Relaxed structures from a DFT study of a Si vacancy near the interface of pseudomorphic Si0.5Ge0.5 on Si(001)

They can include metastable forms and reference structures, such as a clean host or a free molecule. Learned potentials proposed many of the starting structures, and made any amorphous part.

A periodic cell (Ge60Si179, charge -1, net moment 1 μB), relaxed in r2SCAN:
239
Lattice="12.174 0 0 0 12.174 0 0 0 33.1968" pbc="T T T"
Ge 7.907 0.588 0.71
Si 11.583 1.815 0.695
Si 3.037 3.023 0.747
Si 6.671 4.262 0.689
Ge 10.338 5.472 0.689
Ge 1.822 6.674 0.73
Si 5.461 7.96 0.692
Ge 9.119 9.144 0.723
Ge 0.621 10.304 0.723
Si 4.261 11.567 0.741
Ge 0.01 0.015 2.13
Si 3.645 1.206 2.123
Ge 7.247 2.446 2.124
Ge 10.992 3.628 2.117
Si 2.402 4.823 2.123
Ge 6.075 6.114 2.061
Si 4.883 9.748 2.102
Si 8.483 10.945 2.136
Ge 9.776 7.302 2.17
Si 1.221 8.493 2.154
Si 1.85 0.614 3.526
Si 5.438 1.787 3.527
Ge 9.124 3.034 3.539
Si 0.62 4.261 3.54
Ge 4.22 5.502 3.491
Ge 3.054 9.153 3.533
Si 6.683 10.326 3.5
Ge 10.307 11.547 3.535
Ge 7.885 6.701 3.567
Si 11.63 7.874 3.556
Ge 4.838 3.647 4.912
Si 0.012 6.052 4.928
Si 3.643 7.311 4.927
Si 7.279 8.546 4.923
Ge 10.993 9.704 4.943
Si 2.476 11.021 4.922
Si 6.087 12.132 4.867
Ge 9.712 1.209 5.014
Ge 1.21 2.424 4.955
Ge 8.461 4.827 5.01
Si 7.81 0.614 6.326
Si 3.047 3.038 6.35
Ge 1.846 6.644 6.345
Ge 5.47 7.896 6.331
Si 4.29 11.632 6.281
Si 11.566 1.812 6.397
Si 6.631 4.135 6.395
Ge 10.361 5.456 6.377
Ge 9.111 9.098 6.353
Ge 0.666 10.429 6.356
Ge 4.053 1.372 7.736
Ge 4.897 9.821 7.715
Ge 8.566 11.019 7.739
Si 0.134 0.084 7.805
Si 6.853 2.217 7.756
Si 10.86 3.576 7.756
Si 2.445 4.803 7.759
Ge 6.049 6 7.771
Si 9.7 7.276 7.774
Ge 1.225 8.526 7.753
Si 2.057 0.688 9.123
Ge 8.875 2.944 9.05
Si 7.879 6.724 9.132
Si 10.441 11.596 9.134
Ge 0.567 4.198 9.153
Si 4.266 5.256 9.2
Ge 11.529 7.907 9.18
Ge 3.085 9.129 9.183
Ge 6.67 10.586 9.211
Ge 6.038 0.539 10.455
Si 4.897 3.351 10.538
Ge 8.455 4.864 10.508
Ge 7.286 8.593 10.537
Si 10.934 9.779 10.538
Si 2.483 11.022 10.518
Ge 9.701 1.199 10.55
Si 1.311 2.406 10.564
Si 0.027 6.064 10.551
Ge 3.693 7.181 10.559
Ge 11.609 1.809 11.93
Ge 10.348 5.477 11.915
Si 1.829 6.629 11.948
Si 9.126 9.207 11.936
Ge 0.625 10.396 11.899
Ge 4.306 11.676 11.902
Si 7.893 0.626 12.005
Si 3.072 3.06 11.979
Ge 6.626 4.199 11.96
Si 5.497 7.891 11.951
Ge 9.688 7.346 13.328
Ge 1.235 8.5 13.301
Ge 4.902 9.762 13.297
Si 8.553 10.995 13.343
Si 3.638 1.255 13.36
Si 7.362 2.434 13.39
Ge 10.971 3.655 13.387
Si 2.439 4.859 13.368
Ge 6.06 6.086 13.4
Si 12.159 12.163 13.363
Ge 1.819 0.618 14.74
Si 10.357 11.563 14.736
Ge 5.487 1.84 14.764
Si 9.122 3.074 14.78
Si 0.638 4.284 14.751
Si 4.22 5.468 14.788
Si 7.914 6.671 14.773
Ge 11.548 7.957 14.761
Ge 3.078 9.098 14.757
Ge 6.737 10.379 14.756
Si 6.087 0.009 16.18
Ge 9.737 1.221 16.15
Ge 1.218 2.474 16.183
Si 4.87 3.679 16.166
Si 8.529 4.878 16.158
Ge 0.01 6.086 16.172
Si 3.659 7.272 16.178
Ge 7.321 8.499 16.179
Si 10.95 9.788 16.164
Ge 2.44 10.951 16.187
Si 6.699 4.277 17.523
Si 7.894 0.605 17.55
Si 11.559 1.836 17.57
Si 3.08 3.063 17.559
Si 10.329 5.474 17.552
Si 1.85 6.709 17.564
Si 5.46 7.9 17.554
Si 9.161 9.147 17.554
Si 0.582 10.353 17.558
Si 4.289 11.573 17.56
Si 12.173 0.009 18.92
Si 3.665 1.226 18.914
Si 7.301 2.447 18.897
Si 10.946 3.659 18.921
Si 2.446 4.878 18.921
Si 6.091 6.086 18.913
Si 9.751 7.311 18.91
Si 1.214 8.53 18.915
Si 4.872 9.736 18.912
Si 8.522 10.962 18.913
Si 1.832 0.615 20.271
Si 5.486 1.836 20.275
Si 9.121 3.048 20.276
Si 0.61 4.266 20.272
Si 4.269 5.481 20.283
Si 7.918 6.704 20.269
Si 11.57 7.91 20.28
Si 3.042 9.14 20.274
Si 6.699 10.343 20.275
Si 10.345 11.573 20.278
Si 6.09 0.002 21.631
Si 9.734 1.223 21.639
Si 1.218 2.439 21.633
Si 4.873 3.655 21.643
Si 8.52 4.877 21.635
Si 0.004 6.086 21.642
Si 3.654 7.312 21.636
Si 7.307 8.522 21.64
Si 10.956 9.742 21.635
Si 2.436 10.964 21.638
Si 7.912 0.608 23
Si 11.564 1.83 22.996
Si 3.043 3.046 22.998
Si 6.698 4.266 23.002
Si 10.348 5.479 22.999
Si 1.83 6.698 23
Si 5.479 7.916 23
Si 9.133 9.131 23
Si 0.607 10.352 22.997
Si 4.264 11.57 22.996
Si 12.171 0.003 24.359
Si 3.652 1.22 24.358
Si 7.305 2.436 24.361
Si 10.956 3.654 24.361
Si 2.435 4.871 24.361
Si 6.086 6.09 24.363
Si 9.74 7.304 24.362
Si 1.216 8.525 24.359
Si 4.87 9.743 24.358
Si 8.521 10.957 24.362
Si 1.825 0.612 25.718
Si 5.478 1.827 25.72
Si 9.131 3.041 25.723
Si 0.608 4.264 25.723
Si 4.261 5.476 25.723
Si 7.914 6.694 25.724
Si 11.565 7.915 25.723
Si 3.043 9.133 25.718
Si 6.694 10.347 25.722
Si 10.346 11.567 25.724
Si 6.085 0 27.082
Si 9.738 1.217 27.088
Si 1.217 2.438 27.083
Si 4.869 3.649 27.085
Si 8.52 4.865 27.086
Si 12.172 6.089 27.087
Si 3.648 7.304 27.078
Si 7.301 8.52 27.083
Si 10.953 9.741 27.086
Si 2.434 10.96 27.078
Si 7.908 0.608 28.446
Si 11.568 1.825 28.447
Si 3.043 3.043 28.446
Si 6.694 4.254 28.449
Si 10.346 5.475 28.447
Si 1.825 6.698 28.446
Si 5.473 7.906 28.439
Si 9.124 9.132 28.447
Si 0.61 10.352 28.44
Si 4.258 11.565 28.442
Si 0.009 0 29.809
Si 3.648 1.215 29.808
Si 7.296 2.426 29.816
Si 10.957 3.649 29.811
Si 2.435 4.87 29.807
Si 6.076 6.08 29.804
Si 9.727 7.301 29.805
Si 1.217 8.529 29.803
Si 4.866 9.732 29.795
Si 8.518 10.96 29.81
Si 1.833 0.602 31.183
Si 5.463 1.824 31.179
Si 9.129 3.034 31.169
Si 0.615 4.252 31.169
Si 4.256 5.475 31.178
Si 7.896 6.692 31.166
Si 11.559 7.915 31.151
Si 3.046 9.131 31.166
Si 6.684 10.347 31.161
Si 10.354 11.567 31.163
Si 9.762 1.216 32.532
Si 1.231 2.431 32.546
Si 8.483 4.853 32.517
Si 12.172 6.091 32.499
Si 3.661 7.312 32.53
Si 7.279 8.52 32.521
Si 10.954 9.735 32.512
Si 2.466 10.951 32.543
Si 6.053 12.159 32.528
Si 4.843 3.645 32.551

A periodic cell (Ge60Si179, charge -1, net moment 1 μB), relaxed in r2SCAN:
239
Lattice="12.174 0 0 0 12.174 0 0 0 33.1968" pbc="T T T"
Ge 7.909 0.592 0.71
Si 11.586 1.818 0.687
Si 3.04 3.027 0.749
Si 6.673 4.267 0.691
Ge 10.341 5.477 0.683
Ge 1.824 6.674 0.733
Si 5.463 7.964 0.701
Ge 9.121 9.157 0.72
Ge 0.625 10.305 0.715
Si 4.264 11.571 0.743
Ge 0.016 0.016 2.116
Si 3.648 1.209 2.125
Ge 7.249 2.451 2.124
Ge 10.999 3.634 2.106
Si 2.41 4.826 2.129
Ge 6.075 6.114 2.069
Si 1.221 8.496 2.149
Si 4.886 9.756 2.111
Si 8.48 10.952 2.142
Ge 9.786 7.315 2.159
Si 1.848 0.613 3.517
Si 5.441 1.792 3.529
Ge 9.135 3.043 3.526
Si 0.622 4.26 3.536
Ge 4.229 5.489 3.512
Ge 3.051 9.152 3.53
Si 6.678 10.351 3.52
Ge 10.317 11.552 3.522
Ge 7.897 6.724 3.551
Si 11.633 7.879 3.557
Ge 1.22 2.424 4.947
Ge 4.848 3.63 4.941
Si 0.027 6.057 4.924
Si 3.648 7.313 4.929
Si 7.277 8.557 4.922
Ge 10.984 9.709 4.942
Si 2.467 11.017 4.913
Si 6.074 12.157 4.898
Ge 9.723 1.214 4.994
Ge 8.487 4.855 4.979
Si 7.828 0.665 6.315
Ge 5.471 7.905 6.335
Si 4.247 11.655 6.286
Si 11.572 1.814 6.383
Si 3.051 2.985 6.363
Si 6.684 4.162 6.365
Ge 10.377 5.472 6.368
Ge 1.863 6.631 6.35
Ge 9.097 9.117 6.358
Ge 0.656 10.424 6.352
Si 10.928 3.603 7.744
Si 2.481 4.773 7.75
Ge 1.22 8.515 7.747
Ge 4.855 9.833 7.703
Ge 8.534 11.056 7.73
Si 0.075 0.064 7.802
Ge 3.988 1.329 7.816
Si 6.994 2.313 7.757
Ge 6.075 6.002 7.759
Si 9.701 7.291 7.77
Ge 8.969 3.004 9.025
Si 1.979 0.635 9.1
Si 7.874 6.769 9.129
Si 10.399 11.595 9.133
Ge 0.615 4.196 9.153
Si 4.327 5.155 9.172
Ge 11.527 7.906 9.181
Ge 3.082 9.08 9.185
Ge 6.612 10.67 9.174
Ge 9.703 1.228 10.538
Ge 8.473 4.898 10.5
Si 0.037 6.057 10.545
Ge 3.717 7.103 10.547
Ge 7.257 8.661 10.529
Si 10.915 9.778 10.536
Si 2.447 10.983 10.512
Ge 5.951 0.578 10.559
Si 1.303 2.371 10.556
Si 4.972 3.214 10.564
Ge 11.605 1.806 11.936
Ge 10.357 5.486 11.916
Si 1.839 6.608 11.941
Si 5.492 7.885 11.935
Si 9.11 9.218 11.932
Ge 0.604 10.377 11.904
Ge 4.235 11.65 11.935
Si 7.896 0.674 12.003
Si 3.08 3.002 11.966
Ge 6.661 4.188 11.96
Si 2.455 4.83 13.346
Ge 9.683 7.352 13.323
Ge 1.233 8.482 13.295
Ge 4.888 9.739 13.302
Si 8.533 11.009 13.329
Si 3.61 1.233 13.396
Si 7.376 2.449 13.422
Ge 10.969 3.655 13.387
Ge 6.062 6.081 13.387
Si 12.151 12.155 13.365
Si 0.647 4.271 14.739
Ge 6.728 10.377 14.749
Si 10.342 11.565 14.73
Ge 1.793 0.608 14.766
Ge 5.483 1.834 14.767
Si 9.137 3.078 14.803
Si 4.221 5.459 14.777
Si 7.915 6.663 14.766
Ge 11.545 7.952 14.757
Ge 3.063 9.089 14.761
Si 6.082 0.003 16.182
Ge 9.739 1.216 16.161
Ge 1.208 2.473 16.194
Si 4.869 3.675 16.165
Si 8.53 4.881 16.166
Ge 0.014 6.078 16.162
Si 3.656 7.261 16.173
Ge 7.317 8.494 16.169
Si 10.942 9.785 16.156
Ge 2.432 10.94 16.197
Si 6.697 4.274 17.525
Si 5.457 7.895 17.548
Si 9.158 9.141 17.549
Si 7.891 0.6 17.552
Si 11.555 1.834 17.583
Si 3.078 3.061 17.559
Si 10.335 5.471 17.552
Si 1.846 6.703 17.561
Si 0.571 10.348 17.56
Si 4.285 11.568 17.562
Si 12.171 0.004 18.925
Si 3.663 1.223 18.914
Si 7.299 2.444 18.897
Si 10.941 3.658 18.928
Si 2.444 4.875 18.922
Si 6.089 6.084 18.911
Si 9.752 7.309 18.908
Si 1.209 8.524 18.914
Si 4.87 9.731 18.911
Si 8.52 10.955 18.912
Si 1.832 0.612 20.274
Si 5.484 1.834 20.275
Si 9.116 3.046 20.279
Si 0.608 4.264 20.274
Si 4.267 5.481 20.282
Si 7.918 6.702 20.267
Si 11.569 7.907 20.282
Si 3.038 9.138 20.272
Si 6.697 10.339 20.273
Si 10.342 11.569 20.279
Si 6.09 0 21.63
Si 9.732 1.22 21.64
Si 1.216 2.437 21.635
Si 4.871 3.654 21.643
Si 8.518 4.876 21.636
Si 0.002 6.084 21.643
Si 3.652 7.31 21.635
Si 7.307 8.519 21.639
Si 10.955 9.74 21.636
Si 2.436 10.961 21.638
Si 7.91 0.606 23
Si 11.563 1.829 22.996
Si 3.042 3.046 22.998
Si 6.696 4.265 23.003
Si 10.346 5.477 22.999
Si 1.829 6.698 23
Si 5.478 7.915 22.998
Si 9.132 9.129 23.001
Si 0.607 10.352 22.997
Si 4.264 11.569 22.996
Si 12.171 0.003 24.36
Si 3.652 1.22 24.358
Si 7.304 2.435 24.36
Si 10.955 3.653 24.362
Si 2.435 4.871 24.361
Si 6.085 6.089 24.363
Si 9.74 7.303 24.362
Si 1.216 8.525 24.359
Si 4.871 9.742 24.358
Si 8.521 10.955 24.362
Si 1.825 0.613 25.719
Si 5.478 1.827 25.72
Si 9.13 3.041 25.724
Si 0.607 4.265 25.722
Si 4.26 5.477 25.723
Si 7.913 6.694 25.724
Si 11.565 7.916 25.724
Si 3.043 9.133 25.717
Si 6.694 10.347 25.722
Si 10.346 11.567 25.723
Si 6.086 0 27.081
Si 9.739 1.217 27.088
Si 1.218 2.44 27.083
Si 4.87 3.651 27.084
Si 8.52 4.866 27.086
Si 12.172 6.09 27.087
Si 3.648 7.305 27.078
Si 7.303 8.52 27.083
Si 10.954 9.742 27.086
Si 2.435 10.961 27.077
Si 7.908 0.609 28.446
Si 11.569 1.827 28.446
Si 3.044 3.046 28.446
Si 6.694 4.256 28.449
Si 10.345 5.476 28.447
Si 1.826 6.7 28.446
Si 5.474 7.907 28.438
Si 9.125 9.133 28.447
Si 0.612 10.354 28.44
Si 4.26 11.566 28.442
Si 0.012 0.004 29.807
Si 3.651 1.217 29.806
Si 7.297 2.428 29.815
Si 10.958 3.65 29.81
Si 2.438 4.874 29.807
Si 6.077 6.082 29.805
Si 9.728 7.302 29.805
Si 1.218 8.532 29.803
Si 4.869 9.734 29.795
Si 8.518 10.961 29.81
Si 1.837 0.605 31.181
Si 5.465 1.827 31.18
Si 9.129 3.037 31.168
Si 0.617 4.255 31.166
Si 4.257 5.479 31.181
Si 7.897 6.696 31.167
Si 11.56 7.918 31.151
Si 3.049 9.132 31.165
Si 6.685 10.348 31.163
Si 10.356 11.572 31.159
Si 9.763 1.219 32.529
Si 1.236 2.435 32.543
Si 8.484 4.857 32.516
Si 0.003 6.093 32.496
Si 3.664 7.317 32.534
Si 7.28 8.522 32.525
Si 10.956 9.742 32.508
Si 2.472 10.954 32.54
Si 6.056 12.162 32.529
Si 4.845 3.648 32.552

A periodic cell (Ge60Si179), relaxed in r2SCAN:
239
Lattice="12.174 0 0 0 12.174 0 0 0 33.1968" pbc="T T T"
Ge 7.91 0.587 0.701
Si 11.586 1.816 0.684
Si 3.038 3.027 0.741
Si 6.674 4.265 0.681
Ge 10.343 5.475 0.681
Ge 1.819 6.678 0.723
Si 5.463 7.963 0.684
Ge 9.124 9.148 0.711
Ge 0.623 10.303 0.714
Si 4.262 11.568 0.734
Ge 0.011 0.015 2.116
Si 3.645 1.209 2.114
Ge 7.252 2.448 2.111
Ge 11.005 3.632 2.105
Si 2.402 4.83 2.114
Ge 6.079 6.119 2.051
Si 1.219 8.496 2.149
Si 4.884 9.749 2.095
Si 8.487 10.945 2.126
Ge 9.787 7.31 2.158
Si 1.848 0.615 3.511
Si 5.44 1.791 3.513
Ge 9.134 3.039 3.518
Si 0.626 4.264 3.538
Ge 4.22 5.515 3.478
Ge 7.893 6.719 3.546
Ge 3.054 9.153 3.524
Si 6.686 10.327 3.489
Ge 10.312 11.547 3.523
Si 11.632 7.877 3.559
Si 6.09 12.135 4.849
Ge 1.218 2.42 4.948
Ge 4.839 3.657 4.888
Si 0.022 6.053 4.928
Si 3.644 7.317 4.925
Si 7.282 8.552 4.918
Ge 10.989 9.71 4.944
Si 2.466 11.02 4.905
Ge 9.725 1.218 4.993
Ge 8.488 4.848 4.972
Si 7.817 0.63 6.296
Si 3.064 3.031 6.338
Si 6.646 4.186 6.335
Ge 1.859 6.635 6.35
Ge 5.473 7.903 6.329
Si 4.289 11.617 6.252
Si 11.571 1.815 6.392
Ge 10.364 5.469 6.372
Ge 9.102 9.114 6.356
Ge 0.668 10.425 6.353
Ge 4.06 1.342 7.706
Si 6.881 2.285 7.672
Si 10.86 3.584 7.745
Ge 4.882 9.825 7.71
Ge 8.563 11.056 7.734
Si 0.14 0.084 7.798
Si 2.455 4.778 7.76
Ge 6.056 6.005 7.764
Si 9.698 7.29 7.773
Ge 1.226 8.518 7.751
Ge 8.867 2.973 9.043
Si 2.069 0.665 9.123
Si 7.866 6.767 9.128
Si 10.441 11.609 9.135
Ge 0.57 4.187 9.153
Si 4.307 5.166 9.187
Ge 11.528 7.908 9.182
Ge 3.093 9.085 9.185
Ge 6.638 10.665 9.187
Ge 9.693 1.22 10.54
Ge 8.454 4.898 10.507
Si 0.031 6.058 10.547
Ge 7.264 8.653 10.54
Si 10.925 9.783 10.536
Si 2.473 10.985 10.52
Ge 5.95 0.549 10.591
Si 1.312 2.387 10.56
Si 4.969 3.257 10.605
Ge 3.715 7.115 10.561
Ge 11.604 1.81 11.933
Ge 10.353 5.483 11.916
Si 1.834 6.611 11.946
Si 5.495 7.889 11.947
Si 9.117 9.221 11.936
Ge 0.612 10.387 11.903
Si 7.897 0.669 12.02
Si 3.075 3.014 11.988
Ge 6.663 4.208 11.993
Ge 4.238 11.64 11.968
Ge 9.684 7.352 13.324
Ge 1.236 8.489 13.297
Ge 4.896 9.732 13.328
Si 8.532 11.002 13.342
Si 3.611 1.238 13.409
Si 7.376 2.45 13.434
Ge 10.972 3.658 13.389
Si 2.454 4.844 13.362
Ge 6.059 6.096 13.412
Si 12.149 12.159 13.365
Si 0.646 4.276 14.748
Si 10.343 11.568 14.736
Ge 1.789 0.613 14.772
Ge 5.484 1.837 14.78
Si 9.142 3.079 14.808
Si 4.22 5.465 14.794
Si 7.92 6.671 14.778
Ge 11.547 7.954 14.757
Ge 3.06 9.089 14.773
Ge 6.733 10.376 14.768
Si 6.082 0.005 16.193
Ge 9.74 1.217 16.166
Ge 1.207 2.477 16.201
Si 4.87 3.678 16.176
Si 8.532 4.883 16.171
Ge 0.013 6.083 16.168
Si 3.655 7.266 16.188
Ge 7.321 8.494 16.186
Si 10.942 9.786 16.159
Ge 2.431 10.944 16.203
Si 6.7 4.277 17.531
Si 7.893 0.602 17.559
Si 11.555 1.835 17.589
Si 3.077 3.063 17.566
Si 10.336 5.473 17.557
Si 1.844 6.705 17.57
Si 5.458 7.897 17.559
Si 9.162 9.144 17.558
Si 0.57 10.349 17.564
Si 4.283 11.57 17.569
Si 12.171 0.005 18.93
Si 3.662 1.224 18.92
Si 7.3 2.446 18.903
Si 10.942 3.66 18.932
Si 2.443 4.876 18.928
Si 6.09 6.085 18.918
Si 9.754 7.31 18.915
Si 1.208 8.527 18.92
Si 4.869 9.733 18.918
Si 8.521 10.958 18.918
Si 1.831 0.612 20.278
Si 5.484 1.834 20.279
Si 9.117 3.047 20.283
Si 0.608 4.264 20.279
Si 4.267 5.481 20.287
Si 7.919 6.702 20.272
Si 11.569 7.908 20.288
Si 3.038 9.138 20.277
Si 6.697 10.34 20.278
Si 10.342 11.57 20.285
Si 6.09 0 21.633
Si 9.732 1.221 21.643
Si 1.216 2.436 21.638
Si 4.871 3.654 21.646
Si 8.518 4.876 21.64
Si 0.003 6.084 21.647
Si 3.652 7.31 21.638
Si 7.307 8.52 21.642
Si 10.955 9.74 21.64
Si 2.436 10.961 21.642
Si 7.91 0.606 23.002
Si 11.563 1.828 22.999
Si 3.042 3.044 23
Si 6.696 4.265 23.004
Si 10.347 5.477 23.002
Si 1.829 6.697 23.003
Si 5.478 7.914 23
Si 9.131 9.129 23.003
Si 0.607 10.351 23
Si 4.263 11.568 22.997
Si 12.17 0.002 24.361
Si 3.652 1.219 24.359
Si 7.304 2.434 24.361
Si 10.955 3.652 24.363
Si 2.435 4.869 24.362
Si 6.085 6.088 24.364
Si 9.739 7.302 24.363
Si 1.216 8.524 24.36
Si 4.87 9.741 24.358
Si 8.52 10.955 24.363
Si 1.825 0.611 25.718
Si 5.477 1.825 25.72
Si 9.13 3.04 25.723
Si 0.608 4.263 25.722
Si 4.26 5.475 25.723
Si 7.913 6.693 25.724
Si 11.565 7.914 25.723
Si 3.043 9.132 25.717
Si 6.694 10.345 25.721
Si 10.345 11.565 25.723
Si 9.738 1.216 27.087
Si 1.217 2.437 27.081
Si 4.87 3.648 27.083
Si 8.52 4.864 27.084
Si 12.172 6.088 27.085
Si 3.648 7.303 27.077
Si 7.302 8.519 27.082
Si 10.954 9.74 27.084
Si 2.435 10.959 27.076
Si 6.085 12.172 27.08
Si 7.908 0.607 28.443
Si 11.568 1.825 28.444
Si 3.043 3.042 28.443
Si 6.694 4.253 28.447
Si 10.346 5.474 28.444
Si 1.826 6.697 28.443
Si 5.474 7.905 28.437
Si 9.124 9.131 28.444
Si 0.611 10.352 28.437
Si 4.259 11.564 28.439
Si 0.011 0.001 29.804
Si 3.65 1.214 29.803
Si 7.297 2.426 29.812
Si 10.958 3.648 29.806
Si 2.436 4.87 29.803
Si 6.077 6.079 29.802
Si 9.728 7.3 29.799
Si 1.218 8.529 29.797
Si 4.868 9.732 29.791
Si 8.519 10.96 29.806
Si 11.56 7.916 31.144
Si 1.835 0.602 31.177
Si 5.464 1.825 31.175
Si 9.13 3.035 31.163
Si 0.616 4.253 31.163
Si 4.256 5.476 31.174
Si 7.898 6.692 31.161
Si 3.047 9.131 31.16
Si 6.686 10.347 31.156
Si 10.356 11.569 31.156
Si 9.764 1.218 32.524
Si 1.234 2.433 32.538
Si 4.844 3.647 32.545
Si 8.487 4.854 32.512
Si 0 6.093 32.49
Si 3.662 7.314 32.525
Si 7.282 8.521 32.515
Si 10.958 9.738 32.502
Si 2.468 10.952 32.536
Si 6.055 12.159 32.522
